Relaxed structures from a DFT study of these cases:
- an O vacancy with added 2 F near the interface of amorphous SiO2 on amorphous InGaZnO4 (model 2)
- an O vacancy near the interface of amorphous SiO2 on amorphous InGaZnO4 (model 2)

They can include metastable forms and reference structures, such as a clean host or a free molecule. Learned potentials proposed many of the starting structures, and made any amorphous part.

A periodic cell (F2Ga20In20O149Si35Zn20), relaxed in r2SCAN:
246
Lattice="11 0 0 0 11 0 0 0 26.7144" pbc="T T T"
In 8.388 5.8 0.105
In 0.02 9.031 0.116
Zn 9.039 1.166 0.247
O 7.002 1.463 0.158
O 3.55 9.065 0.19
Zn 10.724 3.541 0.628
O 7.256 3.96 0.55
O 6.68 6.913 0.758
O 6.807 9.501 0.941
Zn 5.928 0.207 1.036
O 9.754 10.552 1.003
Ga 2.564 10.531 1.131
Zn 2.692 7.572 1.276
O 9.752 7.82 1.342
Zn 2.359 2.549 1.734
O 3.961 6.221 1.698
O 4.247 0.064 1.815
O 9.554 2.416 1.806
O 1.463 9.185 1.839
O 1.027 4.077 2.029
O 9.078 5.329 2.1
O 1.633 0.851 2.18
In 8.497 9.227 2.289
Zn 10.71 6.545 2.379
Zn 10.572 0.723 2.459
In 7.894 3.429 2.592
In 5.716 6.646 2.61
O 3.536 3.313 2.978
O 1.493 6.828 2.953
In 2.831 5.228 3.189
O 6.604 1.972 3.343
O 7.469 7.624 3.462
Ga 4.577 10.24 3.466
O 8.943 10.815 3.547
O 6.751 5.047 3.64
Ga 1.639 8.577 3.654
O 3.55 8.731 3.706
In 0.054 3.589 3.793
Ga 8.49 5.974 3.843
O 6.376 10.17 3.761
Zn 4.821 2.367 4.012
Zn 1.926 0.821 4.276
O 0.161 1.623 4.263
Ga 7.362 0.656 4.438
O 9.145 4.061 4.404
O 4.435 6.229 4.421
O 10.065 6.729 4.435
O 3.872 0.6 4.494
O 0.926 10 4.626
O 1.54 4.623 5.074
Zn 6.893 8.663 5.114
Zn 10.089 0.072 5.154
Ga 5.73 5.111 5.324
Ga 3.726 7.69 5.458
O 1.803 7.757 5.546
O 8.642 1.332 5.645
O 4.573 3.612 5.595
O 5.043 8.982 5.966
Ga 2.766 3.591 6.114
In 0.251 6.309 6.113
O 6.658 6.703 6.104
O 8.32 9.551 6.092
O 6.191 0.933 6.211
O 2.363 1.774 6.254
In 9.047 3.228 6.41
O 7.047 4.195 6.39
In 4.32 0.036 6.499
Ga 1.092 9.456 6.463
O 10.98 10.939 6.935
O 3.993 6.642 7.026
O 9.559 5.286 7.116
Zn 6.158 2.655 7.237
O 2.699 9.853 7.25
Zn 7.877 0.363 7.281
Ga 7.743 5.764 7.298
Ga 0.897 1.453 7.388
O 10.903 2.991 7.403
O 10.872 8.287 7.428
Zn 5.592 7.709 7.48
Ga 9.055 8.807 7.566
O 2.798 4.078 7.878
O 8.048 2.242 8.111
O 1.083 6.072 8.162
Ga 2.978 5.915 8.344
O 8.192 7.376 8.339
O 4.45 0.563 8.564
Zn 0.062 4.456 8.665
Zn 3.357 2.465 8.835
O 8.381 10.094 8.777
O 1.698 1.377 9.046
O 5.399 3.019 8.967
O 7.189 5.207 9.039
O 5.428 8.682 9.05
In 3.557 9.666 9.15
Ga 0.674 7.778 9.202
O 2.585 7.715 9.549
Ga 8.622 2.654 9.784
O 4.149 5.7 9.798
Ga 8.723 6.123 9.777
Ga 5.647 4.605 9.869
O 0.516 9.526 10.016
Zn 9.856 10.534 9.998
O 9.986 1.468 10.13
O 9.508 4.34 10.101
O 10.329 7.027 10.187
In 7.061 8.891 10.271
In 5.277 1.274 10.404
Ga 0.724 1.947 10.47
O 1.096 3.775 10.736
O 3.699 2.58 10.82
O 7.359 2.077 11.049
O 3.527 10.554 11.035
Ga 3.716 7.047 11.118
O 7.9 7.066 11.15
O 6.114 10.557 11.303
O 8.762 9.685 11.5
Ga 2.781 3.895 11.608
O 5.867 4.701 11.703
In 1.605 10.055 11.711
Zn 10.638 4.629 11.813
O 5.331 7.813 11.846
O 0.937 1.032 12.03
O 2.996 5.657 12.222
In 9.695 7.885 12.2
O 2.755 8.242 12.288
In 7.661 0.346 12.399
Zn 6.851 3.313 12.575
In 6.707 6.348 12.73
In 4.45 9.613 12.732
O 10.844 6.245 12.756
Zn 1.493 7.021 13.181
O 0.346 8.992 13.288
O 6.15 1.773 13.421
O 10.339 3.268 13.36
O 2.631 3.376 13.378
O 8.076 4.606 13.38
In 1.025 2.014 13.818
O 8.22 7.486 13.79
O 2.441 10.505 13.766
O 8.93 0.62 13.888
In 3.481 5.036 14.242
O 5.612 10.43 14.216
Si 9.228 3.97 14.337
O 5.314 6.156 14.386
Si 1.165 9.821 14.46
Si 5.627 0.964 14.737
O 0.169 0.015 14.971
O 2.215 6.478 15.082
F 10.019 5.02 15.207
Si 9.534 10.887 15.157
O 4.175 1.492 15.255
Si 8.248 7.98 15.326
O 8.501 3.02 15.422
O 9.057 9.367 15.359
O 4.099 8.17 15.643
O 1.65 2.437 15.674
Si 5.362 7.156 15.697
O 1.514 8.904 15.733
O 6.686 8.041 15.787
O 6.649 1.218 15.984
Si 3.164 2.382 16.127
O 3.889 3.95 16.144
Si 2.575 7.74 16.058
O 8.964 7.02 16.4
O 9.189 0.698 16.502
Si 8.064 1.853 16.453
O 5.185 6.132 16.941
Si 4.676 4.68 17.426
O 2.56 7.523 17.648
O 3.13 1.974 17.676
O 5.892 3.77 17.902
Si 8.846 6.483 17.903
O 8.032 2.413 17.966
O 8.156 5.041 17.969
O 0.738 0.841 18.492
Si 7.383 3.756 18.553
O 3.656 4.848 18.641
O 10.296 6.434 18.582
F 7.928 7.488 18.716
Si 2.026 1.819 18.838
Si 2.658 7.949 19.209
O 1.442 3.244 19.337
O 3.033 9.501 19.45
O 9.905 9.802 19.436
Si 10.877 0.107 19.672
O 1.263 7.558 19.893
O 2.933 1.119 19.99
Si 10.939 6.67 20.047
O 3.777 7.081 19.968
Si 3.893 5.487 20.122
O 7.385 3.738 20.167
O 9.95 1.209 20.443
Si 2.611 10.636 20.541
O 5.372 5.256 20.65
Si 1.371 4.043 20.746
O 0.242 5.211 20.695
O 1.016 10.556 20.697
Si 9.387 9.093 20.848
O 9.931 7.577 20.93
O 2.782 4.788 21.058
O 7.79 9.131 21.157
Si 6.53 4.417 21.374
Si 9.415 0.73 21.908
O 1.122 2.907 21.868
O 7.795 0.64 22.038
O 9.895 10.149 22.023
O 3.269 10.478 21.976
O 5.818 3.28 22.267
O 7.407 5.424 22.25
Si 7.295 10.103 22.382
O 5.71 9.923 22.454
O 10.053 1.709 23.013
Si 4.415 10.64 23.077
Si 0.524 2.352 23.252
O 4.839 1.149 23.436
O 9.664 5.055 23.443
O 8.723 7.441 23.426
Si 8.262 5.884 23.547
Si 5.287 2.673 23.646
O 7.9 9.822 23.869
O 1.401 1.253 24.073
O 3.944 3.418 24.221
O 0.553 3.565 24.3
O 0.967 6.082 24.317
O 3.861 9.948 24.417
Si 10.813 4.965 24.546
Si 8.88 8.669 24.468
O 6.459 2.849 24.764
O 3.258 7.369 24.85
O 7.547 5.603 24.938
O 10.348 9.101 24.892
Si 2.084 6.413 25.438
Si 4.019 8.693 25.411
O 5.61 8.386 25.467
Si 1.223 1.286 25.699
Si 3.469 3.556 25.759
O 8.178 8.16 25.869
O 2.757 4.989 25.965
O 10.249 4.966 26.088
O 10.8 1.858 26.218
O 2.396 2.384 26.296
O 1.552 10.826 26.295
Si 6.381 2.925 26.386
O 1.33 7.179 26.641
Si 6.737 8.272 26.589
O 4.777 3.199 26.695

A periodic cell (F2Ga20In20O149Si35Zn20), relaxed in HSE06:
246
Lattice="11 0 0 0 11 0 0 0 26.7144" pbc="T T T"
O 6.944 1.425 0.128
In 8.316 5.714 0.058
In 0.007 9.049 0.122
Zn 9.005 1.164 0.211
O 3.546 9.09 0.158
O 7.216 3.912 0.539
Zn 10.687 3.545 0.63
O 6.674 6.877 0.744
O 6.807 9.457 0.937
Zn 5.881 0.129 0.959
O 9.739 10.571 0.987
Ga 2.547 10.559 1.122
Zn 2.697 7.601 1.257
O 9.788 7.885 1.396
Zn 2.321 2.593 1.736
O 3.967 6.262 1.717
O 4.231 0.056 1.813
O 9.49 2.411 1.756
O 1.473 9.204 1.827
O 0.969 4.098 2.041
O 9.038 5.344 2.057
O 1.626 0.879 2.169
Zn 10.716 6.536 2.35
In 8.502 9.248 2.285
Zn 10.547 0.764 2.434
In 7.886 3.433 2.595
In 5.725 6.658 2.609
O 1.497 6.85 2.948
O 3.493 3.354 2.99
In 2.842 5.276 3.201
O 6.592 2.019 3.381
O 7.459 7.641 3.454
Ga 4.557 10.27 3.476
O 8.917 10.831 3.538
O 6.749 5.07 3.638
Ga 1.634 8.6 3.643
O 3.536 8.762 3.724
In 0.073 3.626 3.838
Ga 8.485 5.989 3.803
O 6.351 10.195 3.772
Zn 4.792 2.399 4.014
O 0.14 1.651 4.229
Zn 1.904 0.838 4.271
Ga 7.345 0.674 4.429
O 9.141 4.06 4.372
O 4.434 6.261 4.423
O 10.066 6.699 4.411
O 3.856 0.622 4.511
O 0.915 10.016 4.618
Zn 10.079 0.102 5.139
O 1.535 4.662 5.083
Zn 6.879 8.684 5.112
Ga 5.729 5.136 5.319
Ga 3.711 7.716 5.459
O 1.785 7.786 5.542
O 8.617 1.341 5.64
O 4.561 3.656 5.589
O 5.03 9 5.973
Ga 2.763 3.631 6.121
In 0.243 6.351 6.1
O 6.634 6.709 6.117
O 8.307 9.561 6.097
O 6.171 0.948 6.232
O 2.33 1.827 6.239
In 9.013 3.237 6.38
O 7.044 4.209 6.385
In 4.32 0.042 6.51
Ga 1.088 9.488 6.459
O 10.986 10.973 6.914
O 3.95 6.683 7.033
O 9.546 5.303 7.08
Zn 6.153 2.676 7.247
Zn 7.862 0.373 7.277
Ga 7.733 5.777 7.294
O 2.693 9.878 7.256
Ga 0.88 1.494 7.378
O 10.859 3.011 7.367
O 10.863 8.323 7.427
Zn 5.561 7.719 7.487
Ga 9.043 8.821 7.567
O 2.796 4.116 7.88
O 8.04 2.26 8.111
O 1.049 6.096 8.149
O 8.194 7.381 8.321
Ga 2.946 5.949 8.352
O 4.423 0.58 8.574
Zn 10.953 4.513 8.589
O 8.366 10.098 8.777
Zn 3.327 2.507 8.857
O 1.661 1.438 9.042
O 5.385 3.046 8.973
O 7.162 5.242 9.033
O 5.418 8.708 9.054
Ga 0.644 7.802 9.205
In 3.547 9.674 9.153
O 2.551 7.729 9.548
Ga 8.606 2.667 9.785
O 4.133 5.735 9.798
Ga 8.684 6.158 9.783
Ga 5.624 4.636 9.869
O 0.484 9.54 10.035
Zn 9.825 10.552 10.014
O 9.966 1.487 10.145
O 9.481 4.365 10.084
O 10.291 7.057 10.186
In 7.037 8.935 10.273
In 5.273 1.306 10.382
Ga 0.7 1.961 10.488
O 3.71 2.605 10.836
O 1.08 3.764 10.808
O 3.484 10.532 11.035
O 7.345 2.094 11.052
Ga 3.68 7.051 11.134
O 7.857 7.106 11.148
O 6.085 10.595 11.287
O 8.719 9.704 11.507
Ga 2.761 3.882 11.647
O 5.877 4.731 11.696
In 1.572 10.056 11.72
Zn 10.609 4.639 11.818
O 5.284 7.829 11.865
O 0.927 1.04 12.044
O 2.987 5.649 12.237
In 9.654 7.905 12.201
O 2.71 8.238 12.288
In 7.618 0.364 12.407
Zn 6.834 3.333 12.581
O 10.796 6.268 12.745
In 6.67 6.378 12.729
In 4.403 9.619 12.725
Zn 1.448 7.027 13.192
O 0.31 8.998 13.289
O 6.145 1.786 13.435
O 10.309 3.263 13.373
O 2.621 3.384 13.417
O 8.055 4.61 13.415
In 1 2.034 13.822
O 8.179 7.504 13.789
O 2.409 10.491 13.767
O 8.875 0.568 13.905
O 5.564 10.446 14.191
In 3.457 5.054 14.258
Si 9.204 3.958 14.357
O 5.286 6.166 14.389
Si 1.13 9.821 14.46
Si 5.604 0.967 14.734
O 0.133 0.008 14.973
O 2.189 6.486 15.082
F 10.016 4.983 15.234
Si 9.503 10.861 15.171
O 4.161 1.506 15.254
Si 8.214 7.971 15.331
O 8.48 2.995 15.43
O 9.049 9.338 15.394
O 4.072 8.172 15.648
O 1.632 2.414 15.677
Si 5.334 7.162 15.699
O 1.485 8.903 15.731
O 6.654 8.05 15.787
O 6.624 1.195 15.984
Si 3.144 2.385 16.125
O 3.858 3.956 16.149
Si 2.548 7.746 16.056
O 8.906 6.976 16.386
O 9.157 0.674 16.513
Si 8.036 1.829 16.455
O 5.159 6.134 16.936
Si 4.66 4.681 17.421
O 2.533 7.522 17.641
O 3.12 1.977 17.673
O 5.887 3.78 17.875
Si 8.823 6.465 17.898
O 7.996 2.387 17.967
O 8.173 5.01 17.995
O 0.734 0.848 18.494
Si 7.364 3.738 18.547
O 3.658 4.847 18.647
O 10.278 6.461 18.565
F 7.891 7.459 18.702
Si 2.022 1.82 18.837
Si 2.644 7.952 19.196
O 1.443 3.244 19.337
O 3.018 9.502 19.427
O 9.905 9.811 19.43
Si 10.876 0.113 19.67
O 1.255 7.558 19.884
O 2.931 1.115 19.981
Si 10.927 6.679 20.028
O 3.767 7.09 19.953
Si 3.88 5.499 20.122
O 7.337 3.716 20.157
O 9.946 1.212 20.438
Si 2.607 10.632 20.524
Si 1.357 4.056 20.735
O 0.224 5.215 20.663
O 5.351 5.273 20.664
O 1.015 10.562 20.69
Si 9.391 9.103 20.838
O 9.931 7.589 20.917
O 2.76 4.811 21.05
O 7.797 9.139 21.146
Si 6.509 4.418 21.364
Si 9.415 0.733 21.901
O 1.107 2.933 21.864
O 3.277 10.453 21.95
O 7.8 0.638 22.042
O 9.896 10.155 22.013
O 7.413 5.42 22.213
O 5.799 3.293 22.267
O 5.723 9.931 22.435
Si 7.306 10.101 22.375
O 10.049 1.718 23
Si 4.419 10.635 23.047
Si 0.512 2.37 23.243
O 4.813 1.151 23.397
O 9.651 5.055 23.434
O 8.714 7.43 23.418
Si 8.248 5.877 23.519
Si 5.259 2.669 23.63
O 7.902 9.806 23.861
O 1.387 1.273 24.065
O 3.918 3.41 24.206
O 0.535 3.577 24.293
O 0.946 6.088 24.319
O 3.885 9.942 24.391
Si 10.794 4.973 24.541
Si 8.874 8.65 24.465
O 6.422 2.827 24.754
O 3.243 7.38 24.827
O 7.507 5.582 24.891
O 10.334 9.083 24.903
Si 2.074 6.427 25.424
Si 4.017 8.693 25.39
O 5.602 8.363 25.47
Si 1.203 1.31 25.688
Si 3.446 3.566 25.738
O 2.761 5.008 25.942
O 8.173 8.123 25.859
O 10.213 4.97 26.073
O 10.779 1.871 26.199
O 2.363 2.416 26.286
O 1.543 10.856 26.286
Si 6.335 2.887 26.373
O 1.333 7.191 26.63
Si 6.737 8.235 26.581
O 4.742 3.191 26.678
